Relaxed crystal structures

Bi3GaSe6 (R3m), relaxed in r2SCAN+rVV10:
{"group": "R3m", "cell": {"a": 4.026, "c": 58.007}, "sites": [["Bi", "3a", 0, 0, 0], ["Bi", "3a", 0, 0, 0.105], ["Bi", "3a", 0, 0, 0.5066], ["Ga", "3a", 0, 0, 0.6039], ["Se", "3a", 0, 0, 0.2011], ["Se", "3a", 0, 0, 0.2991], ["Se", "3a", 0, 0, 0.4105], ["Se", "3a", 0, 0, 0.6944], ["Se", "3a", 0, 0, 0.8057], ["Se", "3a", 0, 0, 0.9177]]}

BiSb3Te6 (R3m), relaxed in rev-vdW-DF2:
{"group": "R3m", "cell": {"a": 4.343, "c": 61.202}, "sites": [["Bi", "3a", 0, 0, 0], ["Sb", "3a", 0, 0, 0.1021], ["Sb", "3a", 0, 0, 0.4999], ["Sb", "3a", 0, 0, 0.6004], ["Te", "3a", 0, 0, 0.1945], ["Te", "3a", 0, 0, 0.2993], ["Te", "3a", 0, 0, 0.4076], ["Te", "3a", 0, 0, 0.6958], ["Te", "3a", 0, 0, 0.801], ["Te", "3a", 0, 0, 0.9059]]}
